Relaxed surfaces of Ta3Se7 (Pmmn)

Miller indices refer to the conventional cell with roughly a = 14.1 Å, b = 3.5 Å, c = 9.2 Å. A slab's termination, or an adsorbate's site, needn't be the most stable one. Unless it was free, the lattice is the bulk crystal's, which may come from another functional.

A (001) slab (28 Se and 12 Ta atoms), relaxed in r2SCAN+rVV10:
40
Lattice="3.5029 0 0 0 13.9083 0 0 0 34.6322" pbc="T T F"
Se 0.876 2.31 7.472
Se 0.876 4.644 7.472
Ta 2.627 3.477 9.085
Se 2.627 0.853 9.916
Se 2.627 6.102 9.916
Se 0.876 3.477 11.043
Ta 0.876 0.888 11.87
Ta 0.876 6.066 11.87
Se 0.876 8.645 11.905
Se 0.876 12.218 11.905
Se 2.627 1.683 13.562
Se 2.627 5.271 13.562
Ta 2.627 7.851 13.605
Ta 2.627 13.012 13.605
Se 2.627 10.431 14.463
Se 0.876 7.822 15.56
Se 0.876 13.04 15.56
Ta 0.876 10.431 16.438
Se 0.876 2.298 16.6
Se 0.876 4.656 16.6
Se 2.627 9.252 18.032
Se 2.627 11.61 18.032
Ta 2.627 3.477 18.194
Se 2.627 0.868 19.072
Se 2.627 6.086 19.072
Se 0.876 3.477 20.17
Ta 0.876 0.897 21.027
Ta 0.876 6.058 21.027
Se 0.876 8.637 21.07
Se 0.876 12.225 21.07
Se 2.627 1.691 22.727
Se 2.627 5.263 22.727
Ta 2.627 7.843 22.763
Ta 2.627 13.02 22.763
Se 2.627 10.431 23.589
Se 0.876 7.807 24.716
Se 0.876 13.056 24.716
Ta 0.876 10.431 25.548
Se 2.627 9.265 27.16
Se 2.627 11.598 27.16

A (201) slab (28 Se and 12 Ta atoms), relaxed in r2SCAN+rVV10:
40
Lattice="3.5029 0 0 0 22.9771 0 0 0 25.2332" pbc="T T F"
Se 2.627 20.308 7.244
Se 2.627 13.801 7.946
Se 0.876 10.766 8.007
Se 0.876 4.796 8.46
Ta 0.876 21.477 8.661
Se 2.627 7.626 8.797
Se 2.627 0.379 8.919
Se 2.627 17.046 9.009
Ta 0.876 15.02 9.406
Ta 2.627 11.666 9.665
Ta 0.876 9.164 9.993
Se 0.876 3.349 10.301
Ta 2.627 5.349 10.363
Se 0.876 20.086 10.755
Se 0.876 13.057 11.073
Se 2.627 16.039 11.125
Ta 2.627 21.97 11.12
Se 0.876 6.911 11.557
Se 2.627 10.012 11.657
Se 0.876 0.565 12.255
Se 2.627 4.435 12.978
Se 0.876 17.965 13.576
Se 2.627 21.066 13.676
Ta 0.876 6.007 14.113
Se 0.876 11.938 14.108
Se 2.627 14.919 14.16
Se 2.627 7.891 14.479
Se 2.627 1.651 14.932
Ta 0.876 22.628 14.87
Ta 2.627 18.812 15.24
Ta 0.876 16.311 15.568
Ta 2.627 12.957 15.827
Se 0.876 10.931 16.225
Se 0.876 4.621 16.314
Se 0.876 20.351 16.436
Ta 2.627 6.499 16.572
Se 2.627 0.203 16.773
Se 2.627 17.21 17.227
Se 0.876 14.176 17.287
Se 0.876 7.668 17.989

A (111) slab (56 Se and 24 Ta atoms), relaxed in r2SCAN+rVV10:
80
Lattice="9.7927 0 0 1.253 14.2878 0 0 0 27.5988" pbc="T T F"
Se 3.321 9.558 7.168
Se 0.659 0.219 7.431
Se 7.829 5.143 7.446
Se 3.747 2.445 7.506
Se 9.418 11.678 7.861
Se 6.79 9.388 8.142
Ta 1.812 2.205 8.713
Se 0.934 4.545 8.667
Ta 7.017 6.988 8.684
Se 4.725 6.369 9.042
Ta 9.939 13.753 9.038
Ta 4.205 9.052 9.219
Ta 7.516 11.599 9.565
Se 9.013 1.964 9.752
Se 7.527 14.15 9.781
Ta 8.361 4.544 10.016
Se 5.033 11.527 10.039
Se 2.063 7.719 10.072
Se 2.667 0.456 10.54
Se 2.105 9.994 10.582
Se 6.154 3.485 10.69
Se 8.452 7.034 10.687
Se 2.724 2.748 11.088
Se 1.174 13.068 11.118
Ta 6.138 5.965 11.412
Se 8.477 10.375 11.448
Se 5.384 8.568 11.686
Ta 0.58 1.401 11.867
Ta 8.368 12.919 11.997
Se 9.637 4.04 12.188
Se 3.684 5.74 12.241
Ta 2.948 8.383 12.502
Ta 6.177 11.047 12.455
Se 7.928 1.149 12.813
Ta 7.158 3.781 13.088
Se 6.159 13.541 13.063
Se 0.844 6.981 13.324
Se 3.708 10.913 13.352
Se 7.153 6.27 13.736
Se 0.83 9.28 13.825
Se 2.698 14.053 13.774
Se 4.915 2.776 13.863
Se 9.612 12.42 14.246
Se 1.43 2.064 14.275
Ta 4.91 5.265 14.51
Se 7.161 9.792 14.536
Se 4.14 7.897 14.786
Ta 9.12 0.663 15.097
Ta 7.144 12.287 15.143
Se 8.383 3.306 15.357
Se 2.43 5.006 15.411
Ta 4.953 10.415 15.601
Ta 1.694 7.644 15.731
Se 6.683 0.478 15.913
Ta 5.929 3.08 16.187
Se 4.843 12.958 16.15
Se 9.343 6.297 16.511
Se 2.354 10.266 16.48
Se 3.615 2.011 16.911
Se 5.913 5.561 16.909
Se 1.423 13.34 17.017
Se 9.401 8.589 17.059
Se 0.212 1.327 17.527
Ta 3.706 4.501 17.583
Se 8.288 11.806 17.56
Se 3.054 7.082 17.847
Se 5.793 9.183 17.817
Ta 5.805 11.735 18.033
Ta 9.116 14.281 18.38
Se 7.342 2.677 18.556
Ta 3.381 9.58 18.561
Ta 5.051 2.057 18.915
Se 1.341 4.501 18.931
Ta 10.256 6.84 18.886
Se 6.531 13.945 19.457
Se 3.903 11.656 19.738
Se 8.321 6.6 20.093
Se 4.239 3.902 20.153
Se 1.616 8.826 20.168
Se 9.999 13.775 20.43

A (100) slab (14 Se and 6 Ta atoms), relaxed in r2SCAN+rVV10 with the first 6 atoms held:
20
Lattice="3.5029 0 0 0 9.1447 0 0 0 28.2082" pbc="T T F"
Ta 2.627 0.871 12.993
Se 0.876 2.827 12.971
Se 0.876 8.332 13.804
Se 2.627 5.294 14.404
Se 2.627 1.728 15.584
Ta 0.876 3.702 15.584
Se 0.876 4.313 7.493
Se 0.876 7.579 8.532
Ta 2.627 5.727 8.973
Se 0.876 3.889 9.805
Se 2.627 0.824 10.429
Ta 0.876 8.259 11.216
Se 2.627 6.309 11.457
Se 2.627 5.283 16.773
Se 0.876 8.346 17.27
Ta 2.627 0.904 18.156
Se 0.876 2.828 18.236
Ta 0.876 8.078 19.756
Se 2.627 6.256 20.043
Se 2.627 0.558 20.732

A (301) slab (42 Se and 18 Ta atoms), relaxed in r2SCAN+rVV10 with the first 29 atoms held:
60
Lattice="3.5029 0 0 0 30.7584 0 0 0 29.6064" pbc="T T F"
Se 2.627 27.085 11.912
Ta 0.876 20.148 11.963
Se 0.876 24.237 12.074
Ta 0.876 9.648 12.45
Se 2.627 11.516 12.488
Ta 2.627 16.45 12.994
Se 0.876 14.497 13.327
Se 2.627 1.836 13.382
Se 2.627 21.282 13.447
Se 0.876 29.524 13.821
Se 2.627 5.55 13.941
Se 0.876 18.211 13.886
Ta 0.876 3.597 14.274
Se 0.876 8.532 14.78
Ta 2.627 10.4 14.818
Se 2.627 26.569 15.194
Ta 2.627 30.658 15.305
Se 0.876 23.721 15.356
Se 0.876 12.155 15.683
Se 2.627 16.05 15.72
Se 2.627 4.483 16.047
Ta 0.876 28.304 16.098
Se 0.876 1.635 16.209
Ta 0.876 17.804 16.585
Se 2.627 19.672 16.623
Ta 2.627 24.607 17.129
Se 2.627 9.993 17.517
Se 0.876 22.654 17.462
Se 2.627 29.439 17.582
Se 2.627 30.565 7.273
Se 2.627 3.157 8.279
Ta 0.876 1.266 8.391
Se 2.627 24.489 9.051
Se 0.876 21.368 9.679
Se 2.627 27.959 9.71
Ta 0.876 25.992 10.22
Se 0.876 0.345 10.719
Ta 2.627 2.27 10.719
Se 2.627 18.419 11.056
Ta 2.627 22.52 11.15
Se 2.627 8.255 11.237
Se 0.876 15.557 11.229
Se 0.876 4.02 11.524
Se 0.876 6.927 17.985
Se 2.627 13.721 18.114
Se 0.876 26.169 18.213
Ta 0.876 11.744 18.41
Ta 2.627 18.712 18.926
Se 0.876 16.825 19.015
Se 2.627 4.059 19.146
Se 0.876 1.15 19.52
Ta 2.627 8.063 19.471
Se 0.876 20.19 20.042
Se 2.627 12.624 20.185
Ta 0.876 5.68 20.258
Se 0.876 9.792 20.363
Ta 2.627 2.41 21.093
Se 2.627 6.857 21.73
Se 0.876 0.477 21.768
Se 0.876 3.857 22.329

A (301) slab (70 Se and 30 Ta atoms), relaxed in r2SCAN+rVV10 with the first 29 atoms held:
100
Lattice="3.5029 0 0 0 30.7584 0 0 0 37.8765" pbc="T T F"
Se 2.627 4.483 16.047
Ta 0.876 28.304 16.098
Se 0.876 1.635 16.209
Ta 0.876 17.804 16.585
Se 2.627 19.672 16.623
Ta 2.627 24.607 17.129
Se 2.627 9.993 17.517
Se 0.876 22.654 17.462
Se 2.627 29.439 17.582
Se 0.876 6.922 17.956
Se 0.876 26.368 18.021
Se 2.627 13.707 18.076
Ta 0.876 11.754 18.409
Se 0.876 16.688 18.915
Ta 2.627 18.557 18.953
Se 2.627 3.967 19.329
Ta 2.627 8.057 19.44
Se 0.876 1.119 19.491
Se 0.876 20.311 19.818
Se 2.627 24.206 19.855
Ta 0.876 5.702 20.233
Se 2.627 12.64 20.182
Se 0.876 9.791 20.344
Ta 0.876 25.961 20.72
Se 2.627 27.829 20.758
Ta 2.627 2.005 21.264
Se 0.876 0.052 21.597
Se 2.627 6.837 21.717
Se 2.627 18.149 21.652
Se 2.627 30.61 7.237
Se 2.627 3.175 8.306
Ta 0.876 1.281 8.383
Se 2.627 24.42 9.083
Se 2.627 27.822 9.638
Se 0.876 21.402 9.679
Ta 0.876 25.882 10.304
Se 0.876 0.329 10.7
Ta 2.627 2.259 10.732
Se 2.627 18.459 11.031
Ta 2.627 22.579 11.148
Se 0.876 15.63 11.195
Se 2.627 7.915 11.445
Se 0.876 4.011 11.526
Ta 0.876 20.182 11.933
Se 2.627 27.114 11.884
Se 0.876 24.206 12.248
Se 2.627 11.298 12.387
Ta 0.876 9.408 12.538
Ta 2.627 16.497 12.977
Se 0.876 14.512 13.254
Se 2.627 1.832 13.396
Se 2.627 21.319 13.414
Se 0.876 29.519 13.829
Se 2.627 5.55 13.931
Se 0.876 18.243 13.882
Ta 0.876 3.602 14.271
Ta 2.627 10.407 14.838
Se 0.876 8.5 14.874
Se 2.627 26.572 15.168
Ta 2.627 30.658 15.315
Se 0.876 23.706 15.368
Se 0.876 12.163 15.656
Se 2.627 16.055 15.7
Se 0.876 15.083 22.131
Se 0.876 3.767 22.153
Se 2.627 21.875 22.156
Ta 0.876 19.919 22.522
Se 0.876 24.849 23.049
Ta 2.627 26.723 23.09
Se 2.627 12.188 23.305
Ta 2.627 16.212 23.625
Se 0.876 9.273 23.663
Se 2.627 1.611 24.01
Se 0.876 28.478 23.964
Se 2.627 20.85 24.268
Ta 0.876 13.826 24.392
Se 0.876 17.962 24.516
Ta 0.876 3.366 24.832
Se 2.627 5.282 24.838
Ta 2.627 10.502 25.244
Se 2.627 26.306 25.789
Se 0.876 8.561 25.908
Se 2.627 14.982 25.875
Se 0.876 23.244 26.251
Se 2.627 30.035 26.398
Se 0.876 11.969 26.46
Ta 0.876 28.055 26.688
Ta 2.627 4.315 27.156
Se 0.876 2.422 27.259
Se 2.627 20.374 27.39
Ta 2.627 24.377 27.736
Se 0.876 17.456 27.757
Se 0.876 5.735 28.323
Ta 0.876 21.984 28.517
Se 2.627 28.931 28.466
Se 0.876 26.101 28.64
Ta 2.627 18.716 29.33
Se 0.876 16.788 30.014
Se 2.627 23.162 29.988
Se 0.876 20.158 30.576

A (101) slab (28 Se and 12 Ta atoms), relaxed in r2SCAN+rVV10 with the first 23 atoms held:
40
Lattice="3.5029 0 0 0 16.6453 0 0 0 32.3598" pbc="T T F"
Se 2.627 14.887 12.222
Se 0.876 1.488 12.499
Se 2.627 6.013 12.476
Ta 0.876 10.31 13.218
Se 2.627 4.041 13.773
Se 2.627 11.912 14.179
Se 0.876 8.184 14.685
Se 0.876 16.055 15.091
Ta 2.627 9.786 15.646
Se 2.627 1.962 16.365
Se 0.876 14.083 16.388
Se 0.876 5.209 16.641
Ta 2.627 15.943 17.069
Se 0.876 10.879 17.269
Se 2.627 8.092 17.786
Ta 0.876 3.019 18.011
Ta 2.627 5.456 18.494
Se 0.876 0.383 18.719
Se 2.627 14.241 19.236
Ta 0.876 9.177 19.436
Se 2.627 3.266 19.864
Se 0.876 6.512 20.14
Se 2.627 11.037 20.117
Se 0.876 11.082 7.462
Se 0.876 9.126 8.73
Se 2.627 13.642 8.717
Se 0.876 0.253 8.995
Ta 2.627 10.987 9.451
Se 2.627 3.305 10.056
Ta 0.876 14.696 10.359
Ta 2.627 0.475 10.854
Se 0.876 12.044 11.097
Se 2.627 9.228 11.583
Ta 0.876 4.023 11.814
Ta 0.876 15.322 20.835
Se 2.627 9.075 21.41
Se 2.627 0.31 21.831
Se 0.876 13.26 22.408
Ta 2.627 14.923 23.321
Se 0.876 15.45 25.066

A (312) slab (70 Se and 30 Ta atoms), relaxed in r2SCAN+rVV10:
100
Lattice="11.5198 0 0 -5.1291 16.2182 0 0 0 30.0754" pbc="T T F"
Se 3.917 3.936 7.706
Se 0.442 4.843 8.055
Se 4.41 0.37 8.565
Ta 2.685 5.672 9.006
Se 8.24 8.015 9.128
Se 0.359 6.864 9.205
Ta 3.453 2.311 9.643
Se -0.339 13.316 9.732
Se 1.078 1.98 9.756
Se 3.598 7.919 9.854
Se -0.575 10.042 10.145
Ta 6.079 7.99 10.3
Se 9.768 3.454 10.437
Ta 0.657 4.633 10.726
Se -3.652 14.829 10.719
Ta -1.259 15.327 10.795
Ta -2.836 9.638 10.998
Se 2.467 11.248 10.957
Se 3.284 4.496 11.054
Se 6.182 10.325 11.222
Se 9.77 5.453 11.618
Se 6.351 6.014 11.735
Se 4.118 1.457 11.929
Ta 0.264 12.048 11.941
Se 10.551 0.718 12.206
Ta 1.564 0.768 12.229
Se 2.518 13.251 12.15
Se -2.419 11.854 12.308
Ta 3.926 6.707 12.422
Se 1.313 6.662 12.47
Se 7.671 2.015 12.897
Se 1.062 3.3 13.03
Se -2.497 8.284 12.954
Ta 6.298 8.344 13.014
Se -0.449 14.487 12.994
Ta 10.009 3.279 13.082
Se 5.945 13.442 13.127
Ta -3.163 14.36 13.267
Se 0.397 9.809 13.416
Se 3.893 8.985 13.614
Se 7.642 4.039 14.09
Se 4.235 4.807 14.136
Ta -1.893 10.546 14.543
Ta 6.003 15.66 14.47
Se 2.087 0.324 14.627
Se 0.434 11.794 14.648
Se 3.38 15.55 14.629
Ta 1.79 5.356 14.737
Se 7.035 10.421 14.712
Se -0.851 5.339 14.836
Se 6.848 7.074 15.24
Ta 4.208 7.057 15.338
Se 5.563 0.619 15.428
Se 10.482 1.992 15.363
Se 3.911 12.089 15.448
Se -2.511 13.081 15.446
Ta 7.89 1.866 15.533
Ta 6.385 12.971 15.606
Se 1.763 7.605 15.94
Se -1.644 8.374 15.985
Se 2.104 3.428 16.461
Se 5.601 2.604 16.659
Ta 4.032 14.271 16.809
Se 6.443 15.189 16.948
Se 4.935 9.112 17.045
Ta 7.509 9.134 16.993
Ta -0.3 4.069 17.061
Se 8.495 4.129 17.121
Se 1.318 14.144 17.081
Se -1.674 10.398 17.178
Se 4.685 5.75 17.605
Ta 2.071 5.705 17.654
Se 8.416 0.558 17.767
Ta 4.434 11.645 17.847
Se 6.966 11.694 17.869
Se -1.65 15.38 17.925
Ta 5.733 0.364 18.134
Se 1.879 10.955 18.147
Se -0.354 6.399 18.34
Se 7.748 6.96 18.457
Se -0.184 2.088 18.854
Se 2.714 7.917 19.021
Se 3.531 1.165 19.119
Ta 8.833 2.774 19.077
Ta 5.34 7.779 19.35
Ta 2.128 13.303 19.281
Se 4.521 13.802 19.357
Se 7.749 8.958 19.638
Ta -0.082 4.422 19.775
Se 6.573 2.371 19.93
Se 2.4 4.493 20.221
Se 4.92 10.433 20.319
Se 1.207 15.314 20.343
Ta 2.545 10.101 20.432
Se 9.278 4.397 20.947
Se 5.638 5.549 20.87
Ta 3.313 6.74 21.069
Se 1.588 12.043 21.51
Se 5.556 7.569 22.02
Se 2.081 8.476 22.369

A (311) slab (56 Se and 24 Ta atoms), relaxed in r2SCAN+rVV10:
80
Lattice="9.7927 0 0 3.759 17.0218 0 0 0 27.5838" pbc="T T F"
Se 5.414 3.974 7.585
Se 6.676 0.569 7.996
Se 9.341 8.659 8.354
Se 11.559 14.4 8.683
Se 2.044 4.283 8.83
Se 11.791 11.122 8.846
Se 4.983 12.642 9.053
Ta 4.319 5.437 9.27
Ta 5.708 2.238 9.458
Ta 7.561 8.196 9.978
Se 3.506 1.509 10.089
Se 1.986 6.21 10.107
Se 5.084 7.754 10.076
Ta 10.677 16.138 10.15
Ta 9.96 10.25 10.198
Se 5.067 14.589 10.34
Ta 3.009 13.075 10.573
Se 8.433 15.263 10.591
Se 5.583 4.311 11.028
Se 7.52 10.484 11.039
Se 8.474 6.233 11.136
Se 7.045 1.409 11.425
Ta 2.975 4.022 11.352
Se 0.774 2.47 11.595
Se 10.391 12.443 11.578
Se 3.794 10.78 11.76
Se 10.971 8.855 11.89
Se 12.108 15.332 12.016
Ta 4.761 0.295 12.238
Ta 6.222 6.499 12.451
Ta 8.373 8.464 12.579
Se 6.095 16.827 12.842
Se 10.591 4.384 12.917
Ta 9.583 14.763 12.895
Se 3.694 6.099 13.054
Se 3.926 12.669 13.114
Se 7.348 13.447 13.199
Se 4.128 2.691 13.376
Ta 11.625 11.085 13.515
Se 6.077 8.724 13.724
Se 7.243 4.575 13.86
Ta 1.696 2.215 14.069
Se 9.192 10.608 14.207
Se 9.732 16.874 14.385
Se 9.395 0.63 14.47
Se 9.627 7.201 14.53
Se 2.73 8.915 14.666
Se 10.984 13.494 14.742
Ta 7.497 15.559 14.689
Ta 4.948 4.835 15.004
Ta 7.098 6.801 15.133
Ta 8.559 13.005 15.346
Se 4.971 14.989 15.568
Se 2.35 4.445 15.694
Se 9.526 2.519 15.824
Se 2.929 0.856 16.005
Se 2.754 10.829 15.989
Ta 10.345 9.277 16.232
Se 6.276 11.89 16.158
Se 4.847 7.067 16.448
Se 5.801 2.815 16.544
Se 7.737 8.989 16.556
Ta 0.519 0.224 17.011
Se 8.646 15.058 16.993
Se 12.013 15.733 17.244
Ta 3.36 3.049 17.386
Ta 6.403 14.183 17.434
Se 8.237 5.546 17.507
Se 11.334 7.09 17.477
Se 9.815 11.79 17.495
Ta 5.76 5.103 17.605
Ta 7.613 11.061 18.126
Ta 9.002 7.862 18.314
Se 8.338 0.657 18.531
Se 1.529 2.177 18.738
Se 11.276 9.016 18.754
Se 5.521 15.921 18.901
Se 3.979 4.641 19.23
Se 6.644 12.731 19.588
Se 7.906 9.326 19.998
